Relaxed structures: amorphous SiO2/HfO2 with an oxide layer of 75% Sn and 25% Po

Each slab has the added oxide between SiO2 below and HfO2 above. Learned potentials melted, quenched and relaxed it. DFT then relaxed only its middle, for up to 12 steps.

A slab (Hf24O112Po2Si24Sn6), relaxed in r2SCAN:
168
Lattice="10.5 0 0 0 10.5 0 0 0 30" pbc="T T F"
O 6.931 1.698 5.493
O 6.355 4.455 5.722
O 7.755 9.486 5.717
O 8.863 3.273 5.842
O 6.727 7.056 5.992
Si 7.271 3.165 6.137
O 9.401 7.14 6.08
Si 6.895 0.259 6.294
O 0.881 2.665 6.33
O 5.298 10.439 6.296
O 4.234 6.1 6.407
Si 8.002 7.991 6.379
Si 5.842 5.8 6.538
O 1.516 6.285 6.545
O 3.029 1.208 6.915
O 3.01 3.944 6.937
Si 10.006 3.238 6.979
Si 2.876 5.554 7.13
Si 10.464 6.344 7.086
Si 2.219 2.569 7.249
O 10.113 4.796 7.425
Si 4.367 0.51 7.5
O 7.133 3.147 7.749
O 7.339 0.576 7.853
O 8.03 8.326 7.963
O 6.109 5.636 8.125
O 9.803 2.257 8.297
O 5.075 1.674 8.402
O 10.271 7.116 8.51
O 4.183 9.731 8.462
Si 6.678 1.872 8.62
O 2.779 5.827 8.73
O 1.797 2.549 8.828
Si 8.895 7.682 9.168
Si 0.348 2.847 9.497
Si 6.712 5.581 9.662
O 8.119 6.415 9.728
O 1.964 9.297 9.661
O 0.636 4.428 9.881
Si 3.567 9.458 9.913
O 6.965 4.091 10.136
Si 1.998 5.325 10.104
O 9.438 8.815 10.15
O 6.967 1.581 10.19
O 4.287 8.158 10.504
Sn 0.72 8.292 10.69
O 10.382 2.131 10.853
O 5.821 6.201 10.853
O 1.498 6.582 11.024
O 3.74 0.065 11.098
O 3.033 4.531 11.071
Sn 6.704 2.862 11.675
Sn 5.736 7.893 11.8
O 7.676 8.027 12.079
O 1.562 0.125 12.355
Si 9.829 2.383 12.358
O 8.504 3.269 12.495
O 5.214 3.896 12.497
Si 3.821 4.652 12.485
O 10.294 8.785 12.525
Si 3.139 10.266 12.582
O 3.996 6.275 12.851
O 5.678 9.543 12.874
O 9.659 0.885 13
Si 8.883 7.962 13.093
O 3.057 8.699 13.117
O 6.486 1.561 13.188
O 0.446 3.19 13.228
O 9.411 6.44 13.204
Si 0.259 10.241 13.228
O 3.907 0.725 13.614
Si 5.539 0.409 13.729
O 2.884 4.02 13.691
Si 3.529 7.386 13.987
Si 1.614 3.293 14.351
O 8.713 8.743 14.5
O 4.977 7.647 14.706
O 0.683 9.907 14.707
Hf 9.422 5.401 14.852
O 2.345 6.834 14.904
O 1.804 1.976 15.246
O 5.738 0.34 15.367
O 0.862 4.354 15.43
O 7.899 6.408 15.585
O 10.4 6.687 16.016
O 8.784 3.876 16.147
O 9.682 1.522 16.194
Hf 0.932 0.433 16.348
Hf 8.895 8.048 16.345
O 5.441 2.995 16.528
Po 7.601 2.069 16.635
Po 5.653 6.82 16.556
Sn 1.834 6.053 16.65
O 3.53 4.885 16.849
O 2.819 10.234 16.756
Hf 4.595 0.843 16.96
O 6.932 8.47 17.048
Sn 10.397 3.298 17.138
O 3.863 7.624 17.083
O 10.348 9.285 17.226
Si 4.337 3.67 17.585
O 0.989 1.845 18.005
O 3.541 2.287 17.951
O 0.8 4.903 17.997
O 6.337 1.096 18.137
O 8.71 2.675 18.328
Sn 2.992 8.892 18.304
O 1.685 7.274 18.411
O 8.932 7.215 18.561
O 4.507 10.107 18.637
O 5.82 6.899 18.734
O 5.032 4.233 18.924
Hf 7.16 8.495 19.207
Hf 10.448 8.727 19.215
O 1.622 9.92 19.402
O 8.801 9.617 19.558
Hf 1.899 1.81 19.835
O 2.263 3.743 19.973
Hf 1.699 5.546 20.141
Hf 5.523 0.776 20.182
O 7.475 4.553 20.193
Hf 5.506 5.622 20.218
Hf 8.805 2.887 20.319
O 10.157 4.497 20.317
Hf 8.879 5.993 20.253
O 3.571 6.377 20.535
O 6.184 9.515 20.461
O 3.707 1.518 20.712
O 0.071 1.901 20.711
O 0.148 7.133 20.664
O 7.11 1.888 20.764
O 7.163 7.063 20.762
O 1.855 0.488 22.401
O 5.357 0.488 22.4
O 8.853 0.482 22.398
O 1.849 5.737 22.398
O 5.355 5.739 22.395
O 8.858 5.732 22.396
O 1.855 3.013 22.589
O 5.354 3.014 22.587
O 8.854 3.008 22.592
O 1.855 8.263 22.59
O 5.354 8.265 22.587
O 8.856 8.259 22.589
Hf 0.105 1.894 22.881
Hf 3.604 1.897 22.881
Hf 7.103 1.895 22.882
Hf 0.104 7.143 22.882
Hf 3.603 7.149 22.879
Hf 7.104 7.146 22.877
Hf 1.854 4.481 23.98
Hf 5.355 4.482 23.977
Hf 8.855 4.48 23.981
Hf 1.855 9.73 23.982
Hf 5.356 9.731 23.981
Hf 8.855 9.728 23.981
O 3.603 5.772 24.348
O 7.104 5.773 24.348
O 0.102 0.52 24.352
O 3.605 0.522 24.352
O 7.105 0.522 24.356
O 0.106 3.329 24.407
O 3.605 3.332 24.407
O 7.101 3.332 24.407
O 0.102 5.77 24.357
O 0.105 8.579 24.409
O 3.606 8.58 24.408
O 7.104 8.58 24.404

A slab (Hf24O112Po2Si24Sn6), relaxed in r2SCAN:
168
Lattice="10.5 0 0 0 10.5 0 0 0 30" pbc="T T F"
O 0.493 5.216 5.392
O 2.573 7.153 5.58
O 10.473 7.84 5.835
O 10.097 2.412 5.996
Si 1.056 6.641 6.018
O 5.292 7.533 6.1
O 3.752 9.564 6.132
O 7.954 8.522 6.245
Si 0.107 3.94 6.384
Si 3.743 7.962 6.432
O 7.368 5.939 6.46
O 5.491 1.182 6.599
Si 6.806 7.455 6.715
O 10.063 10.273 6.722
Si 9.496 8.738 6.787
O 2.925 1.389 6.871
Si 4.159 0.345 7.024
O 8.011 1.134 7.132
Si 9.605 1.288 7.104
O 1.523 3.655 7.088
O 6.892 3.44 7.252
O 9.396 4.462 7.322
Si 6.64 1.864 7.53
Si 7.82 4.749 7.485
O 1.114 6.364 7.61
Si 2.595 2.684 7.762
O 3.295 7.754 7.997
O 3.906 3.559 8.081
O 6.683 7.696 8.327
O 9.544 8.254 8.349
O 5.128 5.672 8.549
O 10.08 1.79 8.598
O 4.412 10.347 8.561
Si 2.109 6.927 8.742
O 7.615 5.301 9.004
O 6.284 1.548 9.095
O 2.072 2.208 9.198
Si 4.027 4.717 9.202
Si 6.416 6.373 9.212
O 0.802 10.253 9.419
O 2.721 5.633 9.474
Si 0.749 1.369 9.635
Si 0.023 8.828 9.6
Si 5.245 0.503 9.768
O 1.238 7.774 9.791
O 4.287 1.435 10.633
O 4.272 4.053 10.629
O 6.222 6.578 10.793
O 5.81 9.872 10.777
O 9.703 8.969 11
O 0.487 1.8 11.154
Si 4.443 2.747 11.527
O 9.598 4.761 12.02
O 5.781 2.938 12.4
Si 6.025 6.556 12.41
Si 5.606 9.66 12.385
Sn 10.129 2.926 12.462
O 8.552 1.806 12.558
Si 10.043 8.831 12.589
O 3.292 2.419 12.691
O 5.656 8.098 12.749
O 9.816 7.268 12.93
O 4.2 10.318 12.899
O 4.943 5.497 12.951
O 1.082 9.162 12.97
Si 9.1 5.848 13.107
O 7.479 6.127 13.101
O 6.73 10.478 13.172
O 9.183 9.872 13.518
Si 8.128 0.632 13.571
Si 3.734 1.161 13.678
O 0.67 3.1 14.086
Sn 5.2 3.869 14.088
O 9.296 5.213 14.625
O 2.534 0.719 14.692
O 4.833 1.854 14.662
Sn 1.765 9.403 14.775
O 8.039 1.314 15.047
O 3.119 8.062 15.018
O 6.987 3.884 15.064
O 5.739 6.55 15.205
O 3.874 4.111 15.623
O 8.633 7.559 15.577
Sn 7.572 5.905 15.656
Sn 0.247 3.934 15.815
Si 7.682 2.616 15.961
O 0.575 9.507 16.334
Po 4.33 7.285 16.474
Po 3.523 2.374 16.644
O 9.044 3.259 16.561
O 1.023 5.515 16.681
O 1.444 2.546 16.789
O 5.209 9.013 16.828
Sn 9.295 8.803 16.86
O 6.623 2.286 17.115
O 7.02 5.678 17.484
O 7.803 9.801 17.479
O 3.249 3.292 18.444
O 10.247 8.058 18.502
Hf 0.973 6.009 18.597
O 2.285 7.75 18.644
O 2.489 0.479 18.694
O 5.074 0.635 18.704
Hf 6.212 9.361 18.655
O 10.447 0.639 18.823
O 9.42 5.815 18.82
O 5.042 7.406 18.809
O 0.57 4.035 19.002
Hf 1.35 2.224 19.085
Hf 6.439 2.154 19.118
O 5.672 4.082 19.207
Hf 1.23 9.443 19.154
Hf 6.51 5.979 19.337
O 7.453 7.92 19.512
O 7.342 0.331 19.816
O 8.259 2.696 19.765
O 2.712 5.629 19.895
Hf 3.833 0.515 20.347
Hf 3.934 4.024 20.301
Hf 9.437 4.267 20.284
Hf 9.172 7.371 20.3
Hf 3.666 7.501 20.307
Hf 9.167 0.768 20.355
O 2.659 2.296 20.624
O 7.932 5.652 20.738
O 2.53 9.312 20.67
O 5.092 9.288 20.651
O 10.204 9.333 20.726
O 5.204 2.195 20.816
O 10.494 2.335 20.825
O 5.042 5.891 20.873
O 0.172 5.983 20.867
O 4.02 0.578 22.464
O 9.271 0.575 22.46
O 4.02 4.082 22.467
O 9.272 4.076 22.456
O 4.02 7.578 22.467
O 9.269 7.576 22.457
O 1.3 0.575 22.664
O 6.55 0.574 22.651
O 1.301 4.073 22.661
O 6.551 4.074 22.652
O 1.3 7.576 22.662
O 6.547 7.572 22.659
Hf 0.188 2.324 22.946
Hf 5.435 2.324 22.942
Hf 0.188 5.824 22.942
Hf 5.433 5.822 22.95
Hf 0.187 9.324 22.945
Hf 5.435 9.324 22.944
Hf 8.021 0.572 24.043
Hf 8.023 4.072 24.041
Hf 8.024 7.571 24.043
Hf 2.774 0.574 24.052
Hf 2.773 4.074 24.053
Hf 2.773 7.575 24.054
O 4.07 2.328 24.419
O 9.319 2.327 24.416
O 4.07 5.825 24.428
O 9.319 5.822 24.414
O 4.072 9.327 24.423
O 9.319 9.321 24.417
O 1.628 2.325 24.478
O 6.877 2.322 24.465
O 1.627 5.825 24.473
O 6.878 5.82 24.471
O 1.629 9.325 24.477
O 6.878 9.325 24.466

A slab (Hf24O112Po2Si24Sn6), relaxed in r2SCAN:
168
Lattice="10.5 0 0 0 10.5 0 0 0 30" pbc="T T F"
O 1.396 0.926 5.495
O 4.021 1.155 5.537
O 2.792 8.955 5.542
O 6.609 2.054 5.691
O 0.823 3.657 5.801
O 9.337 1.757 5.943
Si 2.76 0.124 5.955
O 4.261 6.503 5.992
O 4.731 3.863 6.066
Si 0.438 2.083 6.185
Si 5.057 2.26 6.223
O 1.676 6.366 6.39
Si 2.963 7.455 6.373
O 9.622 5.495 6.602
Si 7.914 2.068 6.696
Si 0.707 5.04 6.739
Si 5.08 5.308 6.79
O 6.716 5.609 6.803
O 8.079 3.522 7.4
Si 8.201 5.135 7.372
O 2.84 0.066 7.575
O 0.707 1.94 7.767
O 5.08 1.998 7.836
O 3.342 8.028 7.85
O 7.493 1.018 7.886
O 5.368 9.921 8.149
O 1.086 4.467 8.251
O 4.499 5.243 8.32
Si 3.788 9.513 8.343
Si 6.01 0.874 8.565
O 8.447 5.785 8.829
Si 0.792 3.009 8.97
O 9.84 2.915 9.697
Si 4.357 5.515 9.892
O 9.58 7.972 9.935
O 3.474 9.577 9.913
O 1.849 2.374 10.047
O 9.609 0.254 10.089
O 5.995 1.145 10.157
Si 8.916 6.476 10.222
O 4.271 7.083 10.21
O 2.99 4.868 10.531
O 5.605 4.902 10.714
Si 9.48 1.745 10.758
Si 4.12 8.492 10.924
Si 9.609 9.309 10.86
O 10.014 5.483 10.973
O 7.696 6.712 11.234
O 8.06 2.085 11.416
O 5.58 8.95 11.366
Si 6.513 1.672 11.616
Si 1.687 1.913 11.609
O 8.254 9.399 11.743
O 0.446 9.255 11.786
O 0.104 1.815 11.939
O 2.364 0.521 12.089
Si 2.745 4.598 12.111
O 3.01 8.429 12.119
O 5.671 2.883 12.247
Si 5.61 4.507 12.3
Si 6.756 9.429 12.374
O 2.396 3.07 12.467
Si 1.846 9.541 12.515
Si 10.384 5.548 12.563
O 6.404 0.474 12.707
O 1.525 5.507 12.698
O 4.122 4.97 12.884
O 9.838 6.954 13.112
O 6.688 5.178 13.248
Sn 7.822 6.802 13.238
O 9.708 4.369 13.475
O 6.772 8.431 13.637
O 1.844 9.304 14.128
Po 2.578 7.315 14.65
O 7.198 2.908 14.876
Sn 9.036 3.572 15.145
O 8.198 6.557 15.15
O 0.098 2.341 15.391
O 4.15 8.292 15.473
O 3.799 5.748 16.043
O 1.293 7.493 16.14
Po 3.597 0.299 16.276
O 3.251 2.302 16.32
Sn 6.555 2.335 16.659
Si 8.139 6.484 16.703
O 5.55 0.666 16.843
Sn 10.465 1.133 16.935
O 8.697 4.889 16.866
O 9.298 10.106 16.98
O 8.529 2.378 17.057
Sn 4.75 7.146 17.102
Hf 3.342 4.08 17.239
O 1.523 4.767 17.169
O 6.721 7.033 17.304
O 1.795 0.096 17.4
O 5.509 3.859 17.377
O 9.279 7.346 17.562
Sn 0.663 6.45 17.732
O 4.165 8.938 17.941
O 10.456 2.117 18.67
Hf 8.838 3.651 18.693
O 4.225 5.911 18.733
Hf 8.878 9.262 18.755
O 1.612 7.634 18.991
O 7.057 2.572 19.097
O 10.309 5.122 19.058
O 3.602 3.391 19.185
O 7.146 10.287 19.248
O 3.722 0.549 19.314
Hf 2.089 9.574 19.32
O 7.387 5.097 19.35
Hf 5.569 4.108 19.512
O 0.085 10.04 19.49
Hf 5.24 9.546 19.637
O 8.554 7.936 20.142
O 5.745 7.74 20.223
O 3.446 8.665 20.537
O 9.348 3.079 20.639
Hf 0.104 1.37 20.661
Hf 3.412 1.983 20.723
Hf 3.748 6.714 20.66
Hf 7.091 1.373 20.773
Hf 7.397 6.564 20.772
O 5.367 2.7 20.949
O 1.543 2.914 20.888
Hf 0.324 4.629 20.89
O 1.92 0.376 21.113
O 5.369 5.445 21.186
O 2.08 5.614 21.204
O 5.542 0.179 21.286
O 8.86 0.489 21.257
O 9.052 5.527 21.392
O 0.209 1.552 22.912
O 3.719 1.552 22.914
O 7.209 1.553 22.915
O 0.213 6.803 22.912
O 3.717 6.801 22.913
O 7.211 6.803 22.913
O 0.213 4.272 23.101
O 3.715 4.271 23.103
O 7.218 4.272 23.105
O 0.209 9.523 23.115
O 3.713 9.523 23.112
O 7.207 9.521 23.114
Hf 1.961 0.134 23.396
Hf 5.461 0.139 23.401
Hf 8.958 0.135 23.398
Hf 1.965 5.386 23.39
Hf 5.466 5.389 23.39
Hf 8.965 5.387 23.391
Hf 0.211 2.799 24.495
Hf 3.713 2.8 24.497
Hf 7.213 2.801 24.499
Hf 0.21 8.046 24.501
Hf 3.712 8.047 24.501
Hf 7.208 8.047 24.502
O 1.961 1.5 24.868
O 5.462 1.504 24.878
O 8.959 1.501 24.871
O 1.962 3.942 24.915
O 5.464 3.947 24.916
O 8.966 3.945 24.921
O 1.961 6.747 24.868
O 5.462 6.749 24.872
O 8.962 6.749 24.87
O 1.961 9.19 24.924
O 5.458 9.194 24.93
O 8.957 9.191 24.926

A slab (Hf24O112Po2Si24Sn6), relaxed in r2SCAN:
168
Lattice="10.5 0 0 0 10.5 0 0 0 29" pbc="T T F"
O 1.267 0.123 5.079
O 0.49 7.967 5.184
O 6.557 0.323 5.274
O 2.345 2.781 5.251
O 9.202 10.196 5.32
O 3.813 0.568 5.391
O 9.549 5.747 5.572
Si 2.338 1.19 5.709
O 1.743 5.409 5.737
O 5.148 8.707 5.68
Si 0.176 9.542 5.652
O 7.135 4.186 5.897
Si 5.132 10.328 5.937
O 4.388 4.452 5.965
Si 0.481 6.482 5.97
O 7.004 6.656 5.993
Si 2.765 4.144 6.106
Si 7.849 10.387 6.205
Si 8.097 5.47 6.273
Si 6.256 7.944 6.612
Si 5.749 4.013 6.788
O 7.51 8.94 6.875
O 1.971 1.234 7.292
O 5.652 2.505 7.342
O 0.181 9.492 7.266
O 7.8 0.941 7.466
O 0.517 6.892 7.544
O 5.297 0.058 7.562
O 2.685 3.723 7.677
O 8.501 5.274 7.848
O 5.387 7.601 7.942
Si 6.307 1.23 8.114
O 5.978 4.854 8.178
Si 0.326 8.301 8.334
Si 2.272 2.344 8.422
Si 7.313 5.275 8.986
O 0.85 2.687 9.122
O 9.482 8.212 9.228
O 7.12 9.354 9.242
Si 6.186 8.005 9.351
O 7.186 6.769 9.548
O 1.479 8.534 9.469
O 6.425 1.521 9.643
O 3.209 1.655 9.557
O 9.444 0.242 9.749
Si 8.614 9.375 9.926
O 7.475 4.424 10.363
Po 10.109 1.965 10.647
O 3.087 6.938 10.718
O 5.556 8.27 10.841
Si 2.342 8.406 10.834
Si 2.748 0.863 10.909
O 3.214 9.801 10.885
Si 6.676 1.556 11.233
O 1.168 0.799 11.285
O 8.159 9.042 11.47
O 8.182 1.805 11.632
O 3.83 4.451 11.55
O 5.775 2.782 11.729
O 9.376 5.411 11.652
O 6.082 0.161 11.814
Si 2.905 5.743 11.81
Si 6.551 9.123 11.838
Si 7.808 5.042 11.858
O 1.397 5.209 11.901
O 3.416 1.752 12.103
Si 4.336 3.093 12.296
O 6.878 6.32 12.299
O 1.694 8.287 12.362
Si 0.024 4.875 12.677
O 10.332 3.254 12.896
O 7.644 4.161 13.214
O 3.276 6.409 13.283
O 6.543 8.707 13.434
Si 2.485 7.804 13.737
O 4.421 3.306 13.878
O 10.198 5.544 14.1
O 3.631 8.913 14.1
O 8.432 1.169 14.2
Sn 6.675 6.793 14.193
Hf 8.791 3.031 14.358
O 5.454 0.741 14.471
Po 3.369 0.372 14.641
O 9.659 9.321 14.85
Hf 7.835 9.901 14.759
O 1.589 7.443 15.03
O 2.07 4.383 15.117
Sn 3.968 4.64 15.211
O 5.248 6.076 15.285
O 7.58 7.642 15.681
O 7.247 3.114 15.849
Sn 0.556 5.318 15.926
O 1.824 10.203 15.999
O 9.658 3.834 16.126
Sn 5.795 1.741 16.196
Sn 0.408 8.707 16.209
O 7.2 0.118 16.454
O 4.037 0.659 16.558
O 10.032 6.845 16.631
O 4.301 3.368 16.703
Sn 8.294 3.448 17.686
Hf 8.227 7.211 17.706
O 9.353 9.059 17.725
O 1.489 4.985 17.808
O 7.381 5.281 17.947
O 9.142 1.642 18.021
O 1.417 1.865 17.995
O 1.395 8.782 17.991
Hf 2.603 0.018 18.07
O 6.582 1.967 18.06
O 6.915 8.655 18.227
Hf 7.946 0.014 18.428
Hf 2.825 3.355 18.366
O 4.064 9.51 18.835
O 3.711 1.597 18.958
O 4.673 6.732 19.035
O 9.653 3.796 19.202
O 9.588 6.91 19.258
Hf 0.103 1.774 19.524
O 4.433 3.897 19.464
Hf 5.93 5.325 19.581
Hf 0.456 5.401 19.592
Hf 5.458 8.45 19.591
Hf 0.193 8.735 19.598
Hf 5.475 2.024 19.732
O 9.472 10.476 19.85
O 1.509 0.04 19.957
O 6.605 0.148 20.009
O 6.89 3.502 20.123
O 1.605 3.556 20.06
O 1.473 7.079 20.145
O 6.974 6.969 20.163
O 0.406 1.79 21.727
O 5.652 1.795 21.733
O 0.397 5.293 21.731
O 5.649 5.289 21.718
O 0.399 8.784 21.733
O 5.652 8.785 21.726
O 2.93 1.788 21.926
O 8.178 1.792 21.921
O 2.923 5.289 21.919
O 8.176 5.292 21.93
O 2.927 8.787 21.921
O 8.177 8.793 21.934
Hf 1.814 0.038 22.212
Hf 7.065 0.042 22.216
Hf 1.813 3.538 22.21
Hf 7.062 3.542 22.211
Hf 1.809 7.039 22.215
Hf 7.064 7.041 22.211
Hf 4.398 1.789 23.315
Hf 9.649 1.791 23.31
Hf 4.4 5.288 23.303
Hf 9.647 5.29 23.318
Hf 4.398 8.786 23.308
Hf 9.65 8.79 23.32
O 0.443 0.041 23.683
O 3.252 0.037 23.739
O 5.691 0.038 23.684
O 8.503 0.047 23.744
O 0.442 3.542 23.683
O 3.251 3.54 23.736
O 5.692 3.545 23.683
O 8.5 3.539 23.74
O 0.441 7.041 23.693
O 3.251 7.038 23.735
O 5.691 7.035 23.679
O 8.499 7.042 23.745

A slab (Hf24O112Po2Si24Sn6), relaxed in r2SCAN:
168
Lattice="10.5 0 0 0 10.5 0 0 0 29" pbc="T T F"
O 7.506 3.908 5.062
O 10.264 2.8 5.34
O 5.923 6.235 5.252
Si 8.931 3.667 5.848
Si 6.281 4.722 5.823
O 4.933 3.802 5.895
O 3.517 6.931 5.881
O 5.306 8.948 5.894
O 1.143 0.468 5.97
O 2.437 2.69 5.976
Si 5.055 7.336 6.118
O 4.754 1.205 6.188
O 9.44 5.187 6.158
Si 0.943 2.064 6.255
O 1.452 8.335 6.376
Si 3.985 2.627 6.525
O 1.377 5.684 6.701
Si 2.263 7.018 6.884
Si 4.836 10.209 6.852
Si 1.723 9.815 6.955
O 8.547 2.899 7.231
O 6.855 5.044 7.313
O 3.308 9.922 7.28
Si 10.419 5.594 7.38
O 5.298 7.05 7.705
O 0.447 2.175 7.825
O 3.798 2.827 8.129
O 10.167 6.987 8.156
O 5.816 10.239 8.158
Si 6.586 6.3 8.297
Si 9.658 3 8.41
O 7.691 7.498 8.362
O 1.031 9.946 8.376
O 2.628 7.058 8.464
O 10.247 4.505 8.562
Si 9.091 7.521 9.235
Si 5.808 0.083 9.708
Si 3.972 2.66 9.711
O 8.992 2.574 9.806
O 6.244 5.807 9.816
O 9.665 8.927 9.802
Si 0.697 9.488 9.87
O 5.115 1.535 9.975
Si 2.414 6.933 10.051
O 7.307 0.145 10.314
O 2.557 2.262 10.396
O 4.438 4.039 10.384
O 1.488 5.665 10.438
O 1.731 8.37 10.434
O 9.01 6.523 10.509
O 5.049 9.399 10.541
O 3.905 6.69 10.646
O 0.838 0.309 10.828
Si 4.979 5.505 10.809
Si 8.96 3.079 11.358
Si 2.084 1.144 11.47
O 7.985 4.383 11.66
O 3.422 0.352 11.826
O 10.434 3.492 11.794
Si 7.548 0.298 11.91
Si 8.481 5.951 11.919
O 8.133 1.851 12.144
Si 4.618 9.829 12.052
Sn 0.998 5.194 12.281
O 5.253 5.3 12.419
O 7.323 6.882 12.509
O 8.597 9.786 12.544
O 6.01 0.108 12.6
O 2.038 6.831 12.813
O 1.624 1.737 12.918
O 9.721 5.862 13.019
O 3.973 8.666 12.987
O 1.372 9.426 13.006
Po 5.968 3.087 13.423
Si 2.407 8.23 13.44
O 4.045 2.524 13.494
O 1.982 4.244 13.673
Po 10.232 10.316 13.821
Si 2.483 2.75 13.906
Sn 6.154 6.303 13.988
O 9.83 8.608 14.718
O 8.36 3.813 14.933
O 5.813 4.491 14.883
O 6.59 1.956 14.952
O 2.354 8.2 15.075
O 7.785 6.597 15.215
O 5.264 7.404 15.304
O 2.262 2.33 15.438
Sn 9.396 5.394 15.351
O 0.474 6.373 15.776
O 0.69 10.424 15.793
O 7.2 9.518 16.018
O 4.209 10.29 15.967
Hf 6.077 0.567 16.328
Hf 0.415 8.289 16.34
Sn 2.433 0.642 16.4
Hf 3.808 8.056 16.547
Hf 7.14 3.586 16.674
Hf 7.188 7.731 16.826
O 5.409 2.466 17.192
O 7.989 1.767 17.305
O 8.965 4.579 17.322
O 9.155 7.834 17.295
O 6.492 5.647 17.416
O 2.261 9.274 17.466
O 2.888 6.677 17.605
O 5.405 8.238 17.788
O 5.882 0.233 18.299
O 2.453 1.288 18.263
O 9.986 9.861 18.487
Sn 9.105 1.083 18.825
O 10.435 6.459 18.86
O 10.313 2.678 19.038
O 6.691 3.614 19.093
Hf 5.379 2.085 19.185
Hf 9.717 4.682 19.162
O 7.411 7.979 19.235
Hf 6.238 5.533 19.326
Hf 9.53 8.096 19.385
Hf 2.433 9.915 19.449
Sn 2.589 6.733 19.548
O 3.793 3.114 19.581
Hf 5.776 9.221 19.566
Hf 1.927 2.622 19.813
O 1.218 8.303 19.816
O 3.881 8.454 19.784
O 1.255 4.684 19.897
O 4.337 5.763 20.042
O 7.752 0.344 20.096
O 4.31 0.38 20.142
O 8.107 5.546 20.09
O 1.067 0.687 20.212
O 2.598 1.801 21.727
O 6.099 1.805 21.727
O 9.599 1.8 21.728
O 2.597 7.048 21.711
O 9.601 7.049 21.714
O 6.095 7.052 21.71
O 2.598 4.519 21.911
O 6.1 4.523 21.914
O 9.602 4.519 21.909
O 2.597 9.773 21.918
O 6.099 9.777 21.921
O 9.597 9.773 21.918
Hf 0.848 0.387 22.21
Hf 4.348 0.387 22.209
Hf 7.849 0.389 22.211
Hf 0.85 5.635 22.193
Hf 4.348 5.635 22.192
Hf 7.852 5.635 22.19
Hf 2.599 3.05 23.309
Hf 6.1 3.053 23.309
Hf 9.601 3.053 23.308
Hf 2.597 8.294 23.3
Hf 6.098 8.295 23.3
Hf 9.598 8.297 23.301
O 0.852 1.754 23.686
O 4.349 1.753 23.684
O 7.849 1.755 23.686
O 0.848 4.197 23.727
O 4.348 4.196 23.725
O 7.852 4.198 23.724
O 0.851 6.999 23.669
O 4.347 6.998 23.668
O 7.846 7 23.664
O 0.846 9.441 23.731
O 4.346 9.439 23.729
O 7.849 9.441 23.733
